Relaxed structures: Hf2NbV5S12

Biaxial strain was applied to Hf2NbV5S12 in the (001) plane. Positive strain is tensile. Indices refer to the conventional cell of the ordered crystal (P1). The atoms and the rest of the lattice relaxed, so that the only stress is the imposed one.

Hf2NbV5S12 (P1), +1.2% biaxial strain in the (001) plane, relaxed in HSE06:
20
Lattice="-2.2689 1.6754 -7.1127 -7.6773 -0.0446 0.0289 -2.2287 7.3569 0.0358" pbc="T T T"
S -4.725 4.059 -6.479
S -6.82 6.499 -6.009
S -6.923 1.964 -5.365
V -6.749 4.253 -5.352
Hf -9.208 6.784 -5.282
S -9.129 4.315 -4.889
S -3.925 6.795 -4.639
Nb -4.126 4.421 -4.211
S -3.98 1.931 -4.068
V -6.068 6.47 -3.753
V -6.143 2.566 -3.285
S -8.234 6.937 -2.987
V -7.901 4.593 -2.863
S -8.262 2.362 -2.437
S -3.058 4.66 -2.03
Hf -3.013 2.148 -1.794
V -5.437 4.72 -1.693
S -5.219 7.018 -1.671
S -5.374 2.458 -1.036
S -7.456 4.924 -0.636

Hf2NbV5S12 (P1), +1.2% biaxial strain in the (001) plane, relaxed in PBEsol:
20
Lattice="-2.278 1.6783 -6.9487 -7.5776 -0.0003 -0.0029 -2.2415 7.2276 0.0027" pbc="T T T"
S -4.626 4.108 -6.391
S -6.767 6.474 -6.002
S -6.832 1.971 -5.376
V -6.72 4.231 -5.373
Hf -9.118 6.712 -5.186
S -9.085 4.242 -4.857
S -3.909 6.772 -4.492
S -3.941 1.869 -4.067
Nb -4.081 4.376 -4.125
V -6.038 6.504 -3.703
V -6.081 2.438 -3.238
S -8.195 6.944 -2.897
V -7.927 4.546 -2.828
S -8.201 2.282 -2.481
S -2.965 4.652 -1.975
Hf -3.027 2.147 -1.785
V -5.378 4.662 -1.568
S -5.251 6.925 -1.563
S -5.357 2.404 -0.944
S -7.472 4.798 -0.636

Hf2NbV5S12 (P1), +1.2% biaxial strain in the (001) plane, relaxed in r2SCAN:
20
Lattice="-2.2858 1.6877 -7.0984 -7.6993 -0.0341 0.0203 -2.2453 7.3663 0.0252" pbc="T T T"
S -4.716 4.095 -6.486
S -6.865 6.538 -6.038
S -6.945 1.974 -5.403
V -6.785 4.273 -5.406
Hf -9.249 6.816 -5.288
S -9.173 4.338 -4.913
S -3.941 6.83 -4.622
Nb -4.147 4.44 -4.199
S -3.982 1.929 -4.07
V -6.094 6.539 -3.754
V -6.163 2.526 -3.291
S -8.282 6.983 -2.991
V -7.97 4.601 -2.867
S -8.301 2.343 -2.463
S -3.049 4.674 -2.019
Hf -3.02 2.158 -1.788
V -5.452 4.733 -1.64
S -5.265 7.04 -1.639
S -5.387 2.452 -1.016
S -7.519 4.916 -0.636

Hf2NbV5S12 (P1), +2.4% biaxial strain in the (001) plane, relaxed in HSE06:
20
Lattice="-2.2956 1.6873 -7.0735 -7.7683 -0.0451 0.0298 -2.2552 7.4442 0.0448" pbc="T T T"
S -4.816 4.09 -6.448
S -6.923 6.548 -5.972
S -7.014 1.98 -5.31
V -6.842 4.288 -5.331
Hf -9.314 6.858 -5.223
S -9.225 4.382 -4.851
S -3.973 6.839 -4.636
Nb -4.194 4.47 -4.186
S -4.056 1.98 -4.057
V -6.131 6.506 -3.736
V -6.224 2.631 -3.254
S -8.298 6.984 -2.95
V -7.968 4.645 -2.841
S -8.357 2.422 -2.392
S -3.117 4.692 -2.012
Hf -3.05 2.169 -1.805
V -5.488 4.783 -1.667
S -5.275 7.103 -1.675
S -5.414 2.505 -1.027
S -7.51 4.987 -0.617

Hf2NbV5S12 (P1), +2.4% biaxial strain in the (001) plane, relaxed in PBEsol:
20
Lattice="-2.3058 1.6935 -6.9121 -7.6674 -0.0003 -0.0041 -2.268 7.3133 0.007" pbc="T T T"
S -4.718 4.141 -6.361
S -6.874 6.523 -5.962
S -6.929 1.992 -5.334
V -6.808 4.269 -5.343
Hf -9.232 6.797 -5.133
S -9.19 4.318 -4.826
S -3.961 6.819 -4.49
S -4.016 1.902 -4.061
Nb -4.144 4.424 -4.105
V -6.106 6.564 -3.69
V -6.16 2.49 -3.214
S -8.264 7.005 -2.863
V -7.996 4.603 -2.814
S -8.292 2.343 -2.443
S -3.016 4.672 -1.963
Hf -3.057 2.154 -1.801
V -5.433 4.725 -1.556
S -5.298 7.005 -1.562
S -5.392 2.454 -0.947
S -7.526 4.865 -0.626

Hf2NbV5S12 (P1), +2.4% biaxial strain in the (001) plane, relaxed in r2SCAN:
20
Lattice="-2.3114 1.7021 -7.0601 -7.7906 -0.0345 0.0222 -2.2719 7.4536 0.0319" pbc="T T T"
S -4.806 4.131 -6.454
S -6.966 6.59 -5.996
S -7.035 1.991 -5.355
V -6.874 4.311 -5.38
Hf -9.357 6.893 -5.231
S -9.272 4.408 -4.878
S -3.988 6.879 -4.614
Nb -4.213 4.491 -4.175
S -4.057 1.973 -4.06
V -6.158 6.585 -3.736
V -6.245 2.588 -3.263
S -8.349 7.033 -2.955
V -8.035 4.655 -2.849
S -8.396 2.402 -2.424
S -3.107 4.704 -2.002
Hf -3.054 2.177 -1.801
V -5.505 4.797 -1.618
S -5.32 7.126 -1.638
S -5.427 2.499 -1.012
S -7.574 4.978 -0.621

Hf2NbV5S12 (P1), +3.6% biaxial strain in the (001) plane, relaxed in HSE06:
20
Lattice="-2.3219 1.698 -7.0381 -7.8594 -0.0456 0.0312 -2.2817 7.5315 0.0556" pbc="T T T"
S -4.909 4.119 -6.418
S -7.022 6.598 -5.937
S -7.104 1.995 -5.258
V -6.935 4.323 -5.307
Hf -9.416 6.929 -5.168
S -9.316 4.448 -4.814
S -4.016 6.878 -4.633
Nb -4.266 4.517 -4.162
S -4.133 2.031 -4.043
V -6.191 6.541 -3.72
V -6.309 2.693 -3.225
S -8.361 7.032 -2.917
V -8.034 4.696 -2.818
S -8.455 2.484 -2.349
S -3.178 4.725 -1.996
Hf -3.089 2.193 -1.812
S -5.333 7.188 -1.681
V -5.54 4.845 -1.641
S -5.458 2.551 -1.017
S -7.564 5.052 -0.597

Hf2NbV5S12 (P1), +3.6% biaxial strain in the (001) plane, relaxed in PBEsol:
20
Lattice="-2.3323 1.7065 -6.8803 -7.7573 -0.0003 -0.0038 -2.2946 7.399 0.0142" pbc="T T T"
S -4.809 4.17 -6.333
S -6.977 6.571 -5.923
S -7.022 2.011 -5.29
V -6.896 4.307 -5.315
Hf -9.343 6.875 -5.083
S -9.29 4.391 -4.795
S -4.01 6.865 -4.488
S -4.093 1.94 -4.052
Nb -4.208 4.473 -4.086
V -6.171 6.615 -3.677
V -6.24 2.551 -3.189
V -8.061 4.658 -2.799
S -8.33 7.055 -2.834
S -8.386 2.404 -2.406
S -3.073 4.695 -1.949
Hf -3.089 2.165 -1.814
S -5.347 7.086 -1.563
V -5.488 4.787 -1.543
S -5.43 2.501 -0.949
S -7.58 4.933 -0.613

Hf2NbV5S12 (P1), +3.6% biaxial strain in the (001) plane, relaxed in r2SCAN:
20
Lattice="-2.336 1.7152 -7.0249 -7.882 -0.0349 0.0255 -2.2986 7.541 0.0404" pbc="T T T"
S -4.895 4.164 -6.423
S -7.064 6.642 -5.956
V -6.964 4.349 -5.355
S -7.123 2.008 -5.306
Hf -9.462 6.966 -5.176
S -9.364 4.475 -4.842
S -4.03 6.924 -4.607
Nb -4.283 4.54 -4.151
S -4.132 2.022 -4.047
V -6.219 6.625 -3.718
V -6.329 2.65 -3.235
S -8.413 7.081 -2.922
V -8.098 4.708 -2.829
S -8.494 2.462 -2.384
S -3.168 4.738 -1.985
Hf -3.09 2.201 -1.81
V -5.56 4.859 -1.595
S -5.377 7.212 -1.639
S -5.47 2.545 -1.007
S -7.63 5.042 -0.603

Hf2NbV5S12 (P1), +3.6% biaxial strain in the (001) plane, other dimensions held, relaxed in HSE06:
20
Lattice="-2.3241 1.723 -7.1564 -7.8598 -0.0454 0.0291 -2.282 7.5317 0.0293" pbc="T T T"
S -4.929 4.116 -6.524
S -7.011 6.602 -6.019
V -6.931 4.333 -5.365
S -7.107 2.002 -5.319
Hf -9.411 6.933 -5.289
S -9.308 4.459 -4.891
S -4.01 6.874 -4.729
Nb -4.27 4.516 -4.255
S -4.125 2.04 -4.082
V -6.193 6.551 -3.804
V -6.31 2.703 -3.288
S -8.369 7.047 -3.021
V -8.035 4.72 -2.872
S -8.463 2.512 -2.401
S -3.191 4.741 -2.071
Hf -3.096 2.22 -1.833
S -5.331 7.207 -1.769
V -5.551 4.862 -1.73
S -5.472 2.574 -1.081
S -7.547 5.082 -0.636

Hf2NbV5S12 (P1), +3.6% biaxial strain in the (001) plane, other dimensions held, relaxed in PBEsol:
20
Lattice="-2.3295 1.7217 -6.9874 -7.7576 0 0.0001 -2.295 7.3993 0.0005" pbc="T T T"
S -4.82 4.158 -6.419
S -6.97 6.577 -6.009
V -6.895 4.315 -5.379
S -7.023 2.017 -5.335
Hf -9.341 6.873 -5.192
S -9.282 4.396 -4.853
S -4.006 6.857 -4.575
Nb -4.211 4.469 -4.157
S -4.085 1.947 -4.072
V -6.167 6.617 -3.747
V -6.241 2.562 -3.235
S -8.334 7.062 -2.93
V -8.054 4.675 -2.844
S -8.388 2.427 -2.438
S -3.083 4.708 -2.007
Hf -3.09 2.186 -1.82
V -5.487 4.794 -1.598
S -5.341 7.096 -1.636
S -5.436 2.512 -0.981
S -7.567 4.963 -0.643

Hf2NbV5S12 (P1), +3.6% biaxial strain in the (001) plane, other dimensions held, relaxed in r2SCAN:
20
Lattice="-2.3425 1.7317 -7.1418 -7.8823 -0.0346 0.0188 -2.2989 7.5413 0.022" pbc="T T T"
S -4.915 4.158 -6.528
S -7.057 6.644 -6.046
S -7.126 2.012 -5.365
V -6.963 4.355 -5.418
Hf -9.458 6.966 -5.298
S -9.357 4.482 -4.919
S -4.028 6.916 -4.699
Nb -4.288 4.536 -4.24
S -4.127 2.029 -4.083
V -6.223 6.63 -3.8
V -6.333 2.659 -3.294
S -8.423 7.09 -3.024
V -8.1 4.726 -2.883
S -8.503 2.487 -2.435
S -3.185 4.749 -2.055
Hf -3.102 2.221 -1.827
V -5.57 4.87 -1.676
S -5.379 7.225 -1.723
S -5.485 2.562 -1.06
S -7.617 5.069 -0.639
